Relaxed point defects in ZnAsLaO (P63mc)

Each is one defect in a periodic cell, named by the atoms that it adds and removes. Nearby atoms may have rearranged, and its site needn't be the most stable one. Unless it was free, the lattice is the bulk crystal's, which may come from another functional.

One O vacancy (As14La14O13Zn14, charge +2), loosely relaxed in r2SCAN:
55
Lattice="2.0463 10.6328 0 -8.1852 7.0886 0 -2.0463 3.5443 10.8356" pbc="T T T"
Zn -2.027 3.551 0.038
Zn -4.09 7.068 0.042
Zn -0.007 7.092 0.042
Zn -6.137 10.589 0.031
Zn -2.017 10.642 0.033
Zn -4.123 14.201 0.016
Zn -6.146 17.724 0.052
As -2.038 5.902 0.732
As -4.053 9.446 0.714
As -6.141 12.953 0.714
As -2.065 13.018 0.708
As 0.006 2.327 0.799
As -6.162 5.922 0.798
As 0.033 9.46 0.798
La -5.933 8.384 2.801
La -0.188 11.923 2.795
La -6.135 15.125 2.798
La -0.031 4.671 2.901
La -4.118 4.776 2.902
La -1.986 8.259 2.903
La -4.087 11.806 2.9
O -2.115 3.553 3.414
O 0.023 7.019 3.418
O -4.048 7.137 3.42
O -6.108 10.641 3.417
O -2.061 10.651 3.415
O -4.1 14.14 3.416
Zn -2.052 3.553 5.456
Zn -4.075 7.084 5.46
Zn -2.05 10.612 5.456
Zn -6.141 10.65 5.457
Zn -8.196 14.157 5.459
Zn -4.073 14.168 5.456
Zn -6.131 17.724 5.737
As -4.099 4.733 6.143
As -6.145 8.273 6.057
As -2.045 8.269 6.15
As -8.193 11.806 6.145
As 0.007 11.812 6.051
As -6.141 15.369 6.051
As -4.091 11.813 6.152
La -2.048 5.898 8.298
La -8.196 9.482 8.324
La -4.086 9.459 8.319
La -6.14 12.978 8.295
La -2.052 13.006 8.294
La -8.214 16.528 8.318
La -4.07 16.539 8.319
O -6.151 17.739 8.83
O -2.051 3.535 8.861
O -4.086 7.086 8.855
O -6.152 10.623 8.859
O -2.033 10.658 8.858
O -8.181 14.164 8.854
O -4.084 14.187 8.855

One O vacancy (As14La14O13Zn14, charge +1, atomic moments summing to 0.4 μB), loosely relaxed in r2SCAN:
55
Lattice="2.0463 10.6328 0 -8.1852 7.0886 0 -2.0463 3.5443 10.8356" pbc="T T T"
Zn -2.034 3.547 0.036
Zn -4.095 7.077 0.039
Zn 0 7.091 0.037
Zn -6.139 10.61 0.038
Zn -2.027 10.64 0.035
Zn -4.108 14.195 0.039
Zn -6.141 17.72 0.064
As -2.038 5.903 0.731
As -4.065 9.447 0.723
As -6.137 12.971 0.728
As -2.052 13.008 0.72
As 0.006 2.339 0.779
As -6.15 5.918 0.785
As 0.022 9.453 0.776
La -0.02 4.685 2.903
La -4.109 4.764 2.905
La -1.997 8.268 2.902
La -5.99 8.35 2.859
La -4.088 11.807 2.896
La -0.127 11.887 2.855
La -6.133 15.197 2.863
O -2.095 3.549 3.424
O 0.015 7.038 3.426
O -4.055 7.126 3.425
O -6.115 10.639 3.425
O -2.057 10.649 3.424
O -4.095 14.148 3.425
Zn -6.136 17.714 5.355
Zn -2.055 3.539 5.466
Zn -4.084 7.095 5.467
Zn -6.134 10.628 5.466
Zn -2.043 10.625 5.465
Zn -8.183 14.159 5.468
Zn -4.088 14.169 5.465
As -4.099 4.734 6.146
As -6.165 8.256 6.089
As -8.191 11.803 6.147
As 0.022 11.801 6.09
As -6.143 15.378 6.086
As -2.043 8.269 6.15
As -4.092 11.813 6.155
La -2.051 5.9 8.31
La -8.193 9.454 8.305
La -4.094 9.456 8.314
La -6.141 12.99 8.3
La -2.049 13.004 8.302
La -8.188 16.538 8.301
La -4.1 16.548 8.299
O -4.092 7.088 8.849
O -2.035 10.648 8.848
O -2.048 3.536 8.865
O -6.15 10.629 8.851
O -8.185 14.165 8.853
O -4.083 14.186 8.852
O -6.147 17.736 8.854

One As vacancy (As13La14O14Zn14, charge +3), relaxed in r2SCAN:
55
Lattice="2.0463 10.6328 0 -8.1852 7.0886 0 -2.0463 3.5443 10.8356" pbc="T T T"
Zn -4.091 14.164 0.029
As -6.09 5.907 0.758
As -1.995 5.945 0.76
As -4.09 9.401 0.763
As -0.036 9.479 0.768
As -2.041 12.943 0.764
As -6.174 13.028 0.763
La -4.069 4.691 2.929
La -4.127 11.819 2.93
La -6.114 15.395 2.934
La 0.004 4.821 3.01
La -6.054 8.22 3.022
La -2.04 8.269 2.959
La -0.079 11.77 3.02
O -1.965 3.499 3.388
O -6.22 10.585 3.384
O -4.092 14.182 3.421
O -6.135 17.816 3.388
O -4.073 7.064 3.459
O 0.014 7.112 3.456
O -2.075 10.633 3.454
Zn -2.024 3.527 5.438
Zn -6.155 10.605 5.436
Zn -4.107 14.174 5.443
Zn -6.14 17.744 5.446
Zn -4.075 7.063 5.491
Zn -2.071 10.644 5.489
Zn -8.167 14.201 5.489
As -4.09 4.701 6.116
As -2.045 8.282 6.144
As -8.185 11.817 6.137
As -4.127 11.816 6.12
As -6.141 15.385 6.136
As -6.131 8.261 6.155
As -0.007 11.821 6.155
La -2.047 5.905 8.158
La -8.151 9.447 8.265
La -4.072 9.474 8.259
La -6.149 12.969 8.252
La -2.082 13.013 8.255
La -4.121 16.518 8.264
La -8.2 16.58 8.271
O -6.117 10.626 8.819
O -2.047 10.671 8.821
O -4.121 14.166 8.817
O -6.137 17.728 8.849
O -2.038 3.611 8.898
O -4.038 7.06 8.894
O -8.245 14.157 8.897
Zn -4.487 7.325 10.761
Zn -6.122 10.62 10.823
Zn -2.042 10.677 10.826
Zn -4.119 14.164 10.819
Zn -7.792 14.411 10.766
Zn -8.181 20.807 10.762

One As vacancy (As13La14O14Zn14, charge -3), relaxed in r2SCAN:
55
Lattice="2.0463 10.6328 0 -8.1852 7.0886 0 -2.0463 3.5443 10.8356" pbc="T T T"
Zn -1.518 3.247 0.113
Zn -4.075 7.107 0.092
Zn -0.031 7.076 0.081
Zn -6.667 10.358 0.12
Zn -2.032 10.618 0.092
Zn -4.089 14.188 0.087
Zn 0.003 0.672 0.239
As -2.064 5.834 0.699
As -6.144 5.925 0.723
As 0.062 9.443 0.705
As -4.119 9.5 0.698
As -6.133 12.965 0.698
As -2.023 13.008 0.715
La 0.005 4.719 2.737
La 0.014 11.807 2.749
La -4.089 4.717 2.826
La -6.138 8.255 2.768
La -2.044 8.276 2.78
La -4.084 11.801 2.818
La -6.137 15.357 2.823
O -2.005 3.517 3.396
O -4.114 7.089 3.406
O 0.003 7.054 3.392
O -6.18 10.612 3.397
O -2.031 10.652 3.401
O -4.103 14.169 3.413
O -6.13 17.732 3.435
Zn -2.03 3.527 5.431
Zn -4.1 7.094 5.435
Zn -6.145 10.615 5.431
Zn -2.036 10.646 5.436
Zn -8.186 14.162 5.428
Zn -4.098 14.165 5.446
Zn -6.141 17.727 5.457
As -4.094 4.721 6.119
As -2.047 8.285 6.117
As -8.18 11.807 6.137
As -4.102 11.807 6.14
As -6.148 15.359 6.139
As -6.147 8.272 6.163
As -0.003 11.818 6.169
La -2.05 5.924 8.291
La -4.105 9.422 8.365
La -8.238 9.49 8.405
La -6.168 13.009 8.367
La -2.018 13.03 8.385
La -8.201 16.515 8.377
La -4.075 16.562 8.379
O -4.095 7.094 8.812
O -8.184 14.172 8.809
O -2.047 3.607 8.889
O -6.152 10.65 8.879
O -2.049 10.632 8.865
O -4.072 14.19 8.87
O -6.126 17.731 8.873

One As vacancy (As13La14O14Zn14, charge +1), relaxed in r2SCAN:
55
Lattice="2.0463 10.6328 0 -8.1852 7.0886 0 -2.0463 3.5443 10.8356" pbc="T T T"
Zn 0.012 0.188 0.041
Zn -1.937 3.507 0.03
Zn -4.083 7.057 0.048
Zn 0.048 7.142 0.037
Zn -6.325 10.505 0.047
Zn -2.077 10.637 0.03
Zn -4.092 14.14 0.034
As -6.182 5.925 0.721
As -1.969 5.901 0.729
As -4.153 9.447 0.724
As 0.031 9.531 0.711
As -6.156 12.914 0.717
As -1.989 12.989 0.739
La -4.081 4.713 2.895
La 0.008 4.777 2.924
La -6.093 8.243 2.929
La -2.05 8.275 2.895
La -4.108 11.81 2.894
La -0.041 11.792 2.934
La -6.129 15.378 2.89
O -1.994 3.521 3.395
O -4.087 7.081 3.43
O 0.006 7.105 3.418
O -6.18 10.597 3.397
O -2.056 10.635 3.424
O -4.096 14.177 3.406
O -6.137 17.776 3.4
Zn -2.029 3.534 5.44
Zn -6.139 10.611 5.445
Zn -4.105 14.168 5.443
Zn -4.091 7.082 5.469
Zn -2.057 10.651 5.467
Zn -8.172 14.19 5.458
Zn -6.141 17.734 5.452
As -4.101 4.712 6.111
As -2.048 8.29 6.122
As -8.172 11.814 6.125
As -4.112 11.816 6.14
As -6.139 15.373 6.139
As -6.141 8.267 6.162
As -0.004 11.821 6.155
La -2.046 5.907 8.181
La -8.192 9.457 8.319
La -4.082 9.458 8.308
La -6.161 12.991 8.315
La -2.051 13.014 8.307
La -8.196 16.528 8.314
La -4.091 16.543 8.305
O -2.031 10.659 8.844
O -4.108 14.183 8.842
O -2.036 3.618 8.867
O -4.037 7.069 8.87
O -6.128 10.624 8.856
O -8.241 14.134 8.865
O -6.138 17.715 8.855

One As vacancy (As13La14O14Zn14, charge -1), loosely relaxed in r2SCAN:
55
Lattice="2.0463 10.6328 0 -8.1852 7.0886 0 -2.0463 3.5443 10.8356" pbc="T T T"
Zn -7.844 7.628 0.019
Zn -6.519 10.047 0.025
Zn -4.067 7.064 0.083
Zn 0.059 7.171 0.076
Zn -2.008 10.642 0.078
Zn -4.151 14.078 0.081
Zn -1.647 3.356 0.19
As -6.142 5.856 0.729
As -1.993 5.935 0.719
As -4.088 9.456 0.71
As 0.176 9.614 0.678
As -6.216 12.794 0.685
As -2.013 13.029 0.713
La -0.04 4.756 2.844
La -2.043 8.301 2.834
La -4.122 11.813 2.837
La -0.03 11.841 2.845
La -4.103 4.725 2.851
La -6.092 8.247 2.855
La -6.141 15.389 2.859
O -2.058 3.553 3.423
O -4.087 7.107 3.418
O 0 7.11 3.396
O -6.202 10.585 3.382
O -2.043 10.669 3.405
O -4.128 14.165 3.409
O -6.131 17.789 3.397
Zn -6.155 10.608 5.427
Zn -2.061 10.661 5.445
Zn -8.185 14.193 5.438
Zn -4.127 14.16 5.448
Zn -6.149 17.742 5.444
Zn -2.058 3.543 5.453
Zn -4.103 7.096 5.454
As -4.133 4.726 6.121
As -2.061 8.3 6.119
As -8.186 11.82 6.109
As -4.124 11.808 6.139
As -6.152 15.379 6.147
As -6.153 8.27 6.164
As -0.015 11.822 6.152
La -2.082 5.92 8.182
La -2.042 13.031 8.347
La -4.102 9.44 8.381
La -8.218 9.461 8.359
La -6.174 12.997 8.359
La -8.215 16.503 8.358
La -4.084 16.57 8.381
O -2.039 3.61 8.846
O -4.064 7.093 8.861
O -6.156 10.635 8.873
O -2.04 10.67 8.864
O -8.258 14.126 8.855
O -4.098 14.196 8.867
O -6.177 17.712 8.883

One As vacancy (As13La14O14Zn14, charge +2, atomic moments summing to 0.3 μB), relaxed in r2SCAN:
55
Lattice="2.0463 10.6328 0 -8.1852 7.0886 0 -2.0463 3.5443 10.8356" pbc="T T T"
Zn -4.087 7.074 0.013
Zn 0.025 7.128 0.01
Zn -2.065 10.627 0.008
Zn -4.092 14.154 0.024
As -6.126 5.904 0.74
As -1.995 5.938 0.744
As -4.1 9.424 0.748
As -0.009 9.486 0.744
As -6.157 12.99 0.744
As -2.033 12.961 0.752
La -4.078 4.709 2.924
La -2.046 8.271 2.945
La -4.112 11.814 2.923
La -6.126 15.381 2.924
La 0.005 4.785 2.951
La -6.085 8.239 2.956
La -0.047 11.786 2.957
O -1.989 3.514 3.395
O -4.09 7.08 3.446
O 0.007 7.097 3.437
O -6.194 10.597 3.394
O -2.056 10.636 3.44
O -4.092 14.181 3.417
O -6.136 17.786 3.396
Zn -2.031 3.534 5.44
Zn -6.153 10.613 5.441
Zn -4.1 14.174 5.445
Zn -6.142 17.737 5.447
Zn -4.09 7.074 5.482
Zn -2.059 10.642 5.479
Zn -8.174 14.188 5.474
As -4.092 4.712 6.123
As -2.049 8.278 6.14
As -8.186 11.815 6.135
As -4.117 11.815 6.126
As -0.005 11.823 6.148
As -6.141 15.375 6.134
As -6.14 8.267 6.152
La -2.046 5.908 8.213
La -8.17 9.451 8.284
La -4.077 9.466 8.274
La -6.149 12.979 8.271
La -2.068 13.013 8.272
La -4.107 16.526 8.273
La -8.198 16.557 8.28
O -6.122 10.628 8.834
O -2.04 10.665 8.831
O -4.112 14.173 8.832
O -6.138 17.719 8.844
O -2.038 3.607 8.882
O -4.047 7.067 8.882
O -8.232 14.15 8.878
Zn -4.293 7.219 10.82
Zn -8.011 14.269 10.828
Zn -8.177 21.077 10.828

One As vacancy (As13La14O14Zn14, charge -2, atomic moments summing to 0.5 μB), loosely relaxed in r2SCAN:
55
Lattice="2.0463 10.6328 0 -8.1852 7.0886 0 -2.0463 3.5443 10.8356" pbc="T T T"
Zn -4.071 7.079 0.085
Zn 0.012 7.122 0.078
Zn -7.994 7.705 0.138
Zn -6.563 10.207 0.051
Zn -2.021 10.629 0.082
Zn -4.124 14.13 0.084
Zn -1.594 3.314 0.158
As -6.147 5.889 0.723
As -2.027 5.884 0.712
As -4.095 9.47 0.709
As 0.107 9.519 0.693
As -6.178 12.872 0.695
As -2.016 13.015 0.716
La -4.098 4.719 2.839
La -0.013 4.735 2.794
La -6.122 8.247 2.797
La -2.041 8.295 2.805
La -4.105 11.807 2.829
La 0.004 11.816 2.793
La -6.141 15.366 2.845
O -2.031 3.534 3.407
O -4.101 7.095 3.406
O -0.004 7.076 3.394
O -6.192 10.594 3.385
O -2.038 10.666 3.405
O -4.116 14.163 3.414
O -6.13 17.743 3.424
Zn -2.043 3.535 5.439
Zn -4.104 7.094 5.438
Zn -0.005 7.09 5.433
Zn -6.153 10.61 5.426
Zn -2.041 10.658 5.443
Zn -4.113 14.16 5.45
Zn -6.145 17.735 5.454
As -4.113 4.721 6.119
As -2.058 8.295 6.112
As -8.186 11.815 6.124
As -4.112 11.804 6.136
As -6.152 15.369 6.145
As -6.151 8.273 6.162
As -0.006 11.827 6.173
La -2.07 5.931 8.229
La -4.103 9.433 8.369
La -8.228 9.485 8.389
La -6.17 13 8.363
La -2.032 13.03 8.37
La -8.211 16.513 8.365
La -4.083 16.572 8.378
O -4.077 7.095 8.839
O -8.219 14.155 8.823
O -2.048 3.629 8.894
O -6.153 10.64 8.875
O -2.05 10.65 8.863
O -4.082 14.194 8.865
O -6.153 17.726 8.877

One As vacancy (As13La14O14Zn14, charge -4, atomic moments summing to 0.4 μB), loosely relaxed in r2SCAN:
55
Lattice="2.0463 10.6328 0 -8.1852 7.0886 0 -2.0463 3.5443 10.8356" pbc="T T T"
Zn -1.903 3.391 0.033
Zn -6.278 10.478 0.027
Zn -4.108 7.045 0.078
Zn -0.009 7.093 0.073
Zn -1.995 10.568 0.077
Zn -4.089 14.192 0.071
As -6.168 5.909 0.71
As -2.054 5.852 0.675
As -4.065 9.435 0.692
As 0.082 9.446 0.702
As -6.118 12.941 0.673
As -2.063 12.956 0.705
Zn 0.008 2.179 0.811
La 0 4.546 2.683
La -4.111 4.706 2.823
La -6.188 8.246 2.811
La -2.02 8.229 2.798
La -4.073 11.764 2.843
La 0.077 11.789 2.805
La -6.151 15.314 2.792
O -2.103 3.541 3.416
O -4.055 7.033 3.412
O 0 7.05 3.379
O -6.081 10.616 3.427
O -2.094 10.566 3.415
O -4.106 14.126 3.418
O -6.129 17.603 3.467
Zn -2.053 3.522 5.434
Zn -4.095 7.058 5.43
Zn -6.138 10.609 5.443
Zn -2.045 10.579 5.432
Zn -8.191 14.109 5.391
Zn -4.098 14.143 5.442
Zn -6.137 17.667 5.465
As -4.117 4.704 6.137
As -6.149 8.248 6.143
As -8.183 11.775 6.125
As -0.007 11.78 6.132
As -6.157 15.306 6.147
As -2.045 8.225 6.151
As -4.086 11.786 6.156
La -4.105 9.415 8.332
La -6.134 12.969 8.338
La -8.202 16.497 8.341
La -4.114 16.53 8.337
La -2.052 5.843 8.425
La -8.254 9.475 8.392
La -1.997 13.014 8.383
O -2.052 3.522 8.641
O -4.169 7.088 8.787
O -8.116 14.159 8.788
O -6.14 10.617 8.855
O -2.038 10.603 8.852
O -4.081 14.172 8.852
O -6.149 17.7 8.851

One La vacancy (As14La13O14Zn14, charge -3), relaxed in r2SCAN:
55
Lattice="2.0463 10.6328 0 -8.1852 7.0886 0 -2.0463 3.5443 10.8356" pbc="T T T"
Zn -2.026 3.537 0.047
Zn -8.172 7.082 0
Zn -0.01 7.08 0.049
Zn -2.046 10.635 0.029
Zn -6.151 10.653 0.047
Zn -4.086 14.194 0.004
As -6.132 5.909 0.694
As 0.017 2.365 0.785
As -2.041 5.89 0.769
As -0.007 9.44 0.76
As -4.097 9.468 0.758
As -6.147 13.002 0.776
As -2.017 12.985 0.764
La -4.088 4.724 2.859
La 0.005 4.726 2.928
La -6.13 8.262 2.898
La -2.042 8.269 2.875
La -4.096 11.808 2.882
La 0.008 11.815 2.915
La -6.126 15.373 2.868
O -2.049 3.541 3.429
O -4.088 7.082 3.387
O -0.001 7.107 3.393
O -6.141 10.626 3.431
O -2.057 10.629 3.392
O -4.094 14.181 3.391
O -6.132 17.726 3.418
Zn -4.121 7.103 5.43
Zn -2.022 10.643 5.434
Zn -8.184 14.146 5.432
Zn -4.096 14.173 5.43
Zn -2.024 3.526 5.49
Zn -6.174 10.609 5.494
Zn -6.133 17.751 5.489
As -4.104 4.73 6.07
As -6.143 8.268 6.146
As -2.053 8.271 6.088
As -8.194 11.817 6.149
As -4.102 11.816 6.076
As -0.006 11.815 6.14
As -6.147 15.361 6.075
La -2.061 5.897 8.288
La -4.102 9.474 8.288
La -6.139 12.995 8.296
La -2.045 12.999 8.29
La -8.167 16.543 8.29
La -4.103 16.542 8.292
O -4.091 14.181 8.842
O -2.498 3.801 8.94
O -4.086 7.104 8.863
O -2.037 10.625 8.866
O -5.714 10.888 8.929
O -8.199 14.187 8.865
O -6.132 17.219 8.94
Zn -6.151 10.628 10.834

One La vacancy (As14La13O14Zn14, charge -2, atomic moments summing to 0.6 μB), relaxed in r2SCAN:
55
Lattice="2.0463 10.6328 0 -8.1852 7.0886 0 -2.0463 3.5443 10.8356" pbc="T T T"
Zn -8.156 7.077 0.001
Zn -2.043 10.635 0.037
Zn -4.079 14.198 0.004
Zn -2.023 3.535 0.061
Zn -0.007 7.08 0.059
Zn -6.147 10.651 0.061
As -6.127 5.906 0.688
As 0.02 2.36 0.784
As -2.04 5.89 0.768
As 0 9.441 0.757
As -4.093 9.465 0.756
As -6.142 13.002 0.774
As -2.017 12.986 0.765
La -4.091 4.726 2.848
La 0.008 4.722 2.91
La -6.136 8.259 2.881
La -2.039 8.268 2.86
La -4.094 11.813 2.871
La 0.01 11.818 2.894
La -6.125 15.371 2.85
O -2.046 3.541 3.423
O -4.089 7.085 3.379
O -0.002 7.101 3.391
O -6.137 10.626 3.429
O -2.052 10.633 3.392
O -4.094 14.184 3.384
O -6.138 17.724 3.414
Zn -4.143 7.114 5.405
Zn -0.034 7.063 5.413
Zn -2.046 10.654 5.414
Zn -4.114 14.185 5.406
Zn -2.05 3.535 5.459
Zn -6.192 10.608 5.472
Zn -6.161 17.747 5.462
As -4.103 4.737 6.072
As -6.147 8.265 6.149
As -2.052 8.279 6.092
As -4.098 11.819 6.08
As -6.152 15.352 6.076
As -8.189 11.811 6.157
As 0.001 11.816 6.154
La -2.053 5.893 8.322
La -4.097 9.469 8.324
La -6.136 12.995 8.325
La -2.039 13.001 8.319
La -8.16 16.539 8.327
La -4.086 16.538 8.326
O -4.088 14.178 8.847
O -2.478 3.791 8.939
O -4.074 7.101 8.874
O -2.036 10.626 8.874
O -5.715 10.887 8.931
O -8.197 14.186 8.877
O -6.122 17.222 8.94
Zn -6.153 10.622 10.833

One Zn vacancy (As14La14O14Zn13, charge -2), loosely relaxed in r2SCAN:
55
Lattice="2.0463 10.6328 0 -8.1852 7.0886 0 -2.0463 3.5443 10.8356" pbc="T T T"
Zn -2.008 3.539 0.069
Zn -4.114 7.063 0.072
Zn -0.006 7.126 0.066
Zn -6.185 10.638 0.066
Zn -2.02 10.589 0.067
Zn -4.062 14.214 0.066
As 0.004 2.342 0.733
As -6.152 5.917 0.728
As -2.037 5.909 0.727
As -4.102 9.454 0.723
As 0.034 9.461 0.723
As -6.119 13.003 0.723
As -2.034 12.974 0.724
La -6.154 8.254 2.809
La -2.024 8.28 2.844
La 0.034 11.804 2.815
La -6.14 15.384 2.81
La -4.107 4.738 2.855
La 0.004 4.703 2.852
La -4.085 11.811 2.886
O -2.047 3.542 3.415
O -4.096 7.095 3.415
O 0.002 7.091 3.412
O -6.124 10.634 3.42
O -2.052 10.636 3.417
O -4.102 14.165 3.418
O -6.132 17.724 3.425
Zn -2.05 3.539 5.445
Zn -4.099 7.092 5.442
Zn -6.135 10.63 5.449
Zn -2.035 10.619 5.445
Zn -8.185 14.166 5.437
Zn -4.095 14.176 5.446
Zn -6.139 17.722 5.453
As -4.107 4.734 6.137
As -8.184 11.815 6.137
As -0.004 11.811 6.135
As -6.148 15.357 6.14
As -6.149 8.277 6.15
As -2.052 8.261 6.151
As -4.086 11.816 6.15
La -4.1 9.454 8.322
La -6.14 12.998 8.325
La -8.192 16.535 8.322
La -4.102 16.548 8.321
La -2.056 5.84 8.388
La -8.25 9.487 8.384
La -1.99 13.034 8.385
O -2.046 3.546 8.661
O -4.115 7.097 8.862
O -2.038 10.622 8.857
O -6.128 10.652 8.865
O -8.174 14.178 8.858
O -4.1 14.192 8.859
O -6.147 17.712 8.858

One Zn vacancy (As14La14O14Zn13, charge -1, atomic moments summing to 0.6 μB), relaxed in r2SCAN:
55
Lattice="2.0463 10.6328 0 -8.1852 7.0886 0 -2.0463 3.5443 10.8356" pbc="T T T"
Zn 0.04 7.121 0.029
Zn -6.153 10.601 0.04
Zn -2.004 10.614 0.044
Zn -1.994 3.543 0.056
Zn -4.106 7.042 0.062
Zn -4.056 14.211 0.062
As -0.004 2.319 0.73
As -6.176 5.922 0.735
As -2.01 5.931 0.722
As -4.078 9.438 0.724
As 0.04 9.474 0.717
As -6.126 12.977 0.721
As -2.028 12.988 0.731
La -4.118 4.74 2.87
La -0.006 4.718 2.887
La -6.16 8.256 2.853
La -2.044 8.283 2.9
La -4.097 11.811 2.902
La 0.017 11.816 2.873
La -6.136 15.383 2.855
O -2.049 3.55 3.413
O -4.095 7.101 3.418
O 0.003 7.096 3.411
O -6.138 10.628 3.417
O -2.053 10.635 3.423
O -4.102 14.165 3.42
O -6.139 17.721 3.436
Zn -2.056 3.545 5.448
Zn -4.104 7.093 5.449
Zn -6.142 10.625 5.449
Zn -8.182 14.171 5.443
Zn -2.042 10.62 5.456
Zn -4.097 14.172 5.45
Zn -6.139 17.722 5.463
As -4.114 4.737 6.128
As -2.052 8.259 6.146
As -8.186 11.817 6.128
As -4.094 11.813 6.143
As -0.005 11.812 6.131
As -6.145 15.358 6.141
As -6.151 8.277 6.152
La -4.101 9.456 8.308
La -6.133 12.991 8.314
La -2 13.035 8.34
La -8.189 16.529 8.309
La -4.104 16.559 8.317
La -2.057 5.841 8.355
La -8.257 9.49 8.385
O -2.061 3.55 8.649
O -2.031 10.627 8.837
O -8.169 14.166 8.847
O -4.098 14.199 8.848
O -4.108 7.101 8.858
O -6.13 10.645 8.863
O -6.152 17.711 8.861

One interstitial O atom (As14La14O15Zn14, charge -2), relaxed in r2SCAN:
57
Lattice="2.0463 10.6328 0 -8.1852 7.0886 0 -2.0463 3.5443 10.8356" pbc="T T T"
Zn -2.045 3.543 0.045
Zn -4.103 7.065 0.016
Zn -2.028 10.634 0.02
Zn -6.147 10.66 0.023
Zn 0 7.089 0.051
Zn -4.091 14.176 0.054
Zn -6.142 17.727 0.055
As -4.091 9.443 0.533
As 0.028 2.376 0.708
As -6.135 5.907 0.725
As -2.056 5.914 0.707
As 0.004 9.445 0.723
As -6.13 13 0.73
As -2.04 12.971 0.71
La -4.134 4.622 2.898
La -0.063 4.815 2.897
La -4.098 11.603 2.95
La 0.114 11.827 2.893
La -6.137 15.36 2.933
La -5.949 8.367 2.952
La -2.222 8.379 2.958
O -2.045 3.542 3.464
O -4.086 6.82 3.467
O 0.018 7.129 3.482
O -6.37 10.764 3.463
O -1.812 10.767 3.466
O -4.132 14.168 3.482
O -6.112 17.69 3.48
O -4.093 9.45 3.643
Zn -2.05 3.542 5.487
Zn -4.09 7.051 5.465
Zn -6.162 10.638 5.457
Zn -2.019 10.645 5.461
Zn -8.194 14.192 5.483
Zn -4.101 14.16 5.484
Zn -6.117 17.721 5.483
As -4.099 4.7 6.21
As -6.138 8.269 6.183
As -2.054 8.275 6.185
As -8.211 11.83 6.194
As -4.095 11.81 6.18
As 0.023 11.827 6.203
As -6.142 15.365 6.191
La -2.05 5.912 8.324
La -8.189 9.446 8.326
La -4.099 9.45 8.312
La -6.141 12.99 8.282
La -2.052 12.996 8.325
La -8.195 16.543 8.325
La -4.096 16.548 8.318
O -4.092 7.091 8.844
O -6.143 10.607 8.816
O -2.048 10.632 8.847
O -8.198 14.2 8.825
O -4.071 14.193 8.822
O -2.045 3.547 8.854
O -6.14 17.718 8.854

One interstitial As atom (As15La14O14Zn14, charge +1), loosely relaxed in r2SCAN:
57
Lattice="2.0463 10.6328 0 -8.1852 7.0886 0 -2.0463 3.5443 10.8356" pbc="T T T"
Zn -1.987 3.808 0.014
Zn -7.919 7.044 0.023
Zn -4.054 7.094 0.009
Zn -2.204 10.512 0
As 0.022 11.805 0.048
As 0.145 2.467 0.741
As 0.094 9.341 0.717
As -6.124 12.981 0.75
As -2.108 13.102 0.709
As -6.023 5.864 0.781
As -2.016 6.024 0.802
As -4.11 9.404 0.792
La 0.043 4.77 2.942
La -4.069 11.828 2.925
La -6.064 15.372 2.95
La -4.032 4.754 2.973
La -6.099 8.276 2.962
La -2.013 8.293 2.958
La 0.045 11.838 2.984
O 0.05 7.133 3.431
O -6.11 10.649 3.45
O -2.016 10.66 3.426
O -2.005 3.573 3.457
O -4.054 7.099 3.47
O -4.034 14.189 3.452
O -6.095 17.734 3.457
Zn -2.006 3.56 5.49
Zn -4.05 7.1 5.497
Zn -6.106 10.646 5.476
Zn -2.014 10.649 5.465
Zn -8.141 14.202 5.464
Zn -4.047 14.193 5.483
Zn -6.108 17.735 5.489
As -2.011 8.287 6.146
As -8.163 11.842 6.139
As -4.056 11.843 6.134
As -6.094 15.378 6.148
As -4.058 4.745 6.192
As -6.1 8.278 6.153
As 0.018 11.84 6.168
La -2.04 5.918 8.33
La -8.119 9.445 8.262
La -4.059 9.513 8.257
La -6.145 12.988 8.251
La -1.998 13.047 8.34
La -4.04 16.542 8.345
La -8.155 16.551 8.266
O -1.889 3.524 8.849
O -6.104 10.649 8.843
O -2.006 10.655 8.809
O -4.169 14.125 8.847
O -8.155 14.196 8.815
O -6.118 17.722 8.813
O -4.052 7.233 8.854
Zn -1.983 10.533 10.792
Zn -8.056 14.232 10.801
Zn -6.22 17.763 10.803

One interstitial As atom (As15La14O14Zn14, charge +3), relaxed in r2SCAN:
57
Lattice="2.0463 10.6328 0 -8.1852 7.0886 0 -2.0463 3.5443 10.8356" pbc="T T T"
Zn -2.327 10.534 0
As -1.953 13.01 0.738
As -0.01 2.31 0.753
As -5.962 5.802 0.795
As -1.973 6.085 0.813
As -4.21 9.4 0.815
As 0.047 9.547 0.756
As -6.094 13.01 0.758
La -4.018 4.756 3.011
La 0.036 4.794 2.964
La -6.099 8.248 3.006
La -2.035 8.312 3.005
La -4.085 11.805 2.972
La -6.044 15.366 2.973
La 0.042 11.831 3.119
O 0.047 7.16 3.424
O -6.144 10.633 3.429
O -4.013 14.172 3.449
O -1.989 3.568 3.46
O -4.047 7.097 3.48
O -2.022 10.673 3.463
O -6.1 17.721 3.464
Zn -1.993 3.565 5.496
Zn -4.045 7.102 5.503
Zn -6.118 10.641 5.459
Zn -2.028 10.656 5.5
Zn -8.141 14.212 5.456
Zn -4.045 14.186 5.476
Zn -6.095 17.719 5.502
As -6.097 8.282 6.149
As -8.156 11.846 6.135
As -4.076 11.84 6.14
As -6.093 15.367 6.149
As -4.053 4.74 6.178
As -2.008 8.294 6.156
As 0.032 11.836 6.179
La -8.101 9.437 8.25
La -4.054 9.526 8.244
La -6.146 12.991 8.248
La -2.022 5.916 8.254
La -2.007 13.031 8.26
La -4.046 16.55 8.26
La -8.146 16.554 8.256
O -6.094 10.652 8.835
O -1.988 10.691 8.832
O -8.188 14.194 8.833
O -6.084 17.705 8.826
O -1.905 3.496 8.859
O -4.052 7.22 8.871
O -4.153 14.148 8.881
As -1.993 15.366 10.61
Zn -4.063 7.439 10.824
Zn -9.906 10.47 10.829
Zn -6.1 10.643 10.826
Zn -1.967 10.591 10.786
Zn -8.114 14.264 10.79
Zn -6.171 17.716 10.789
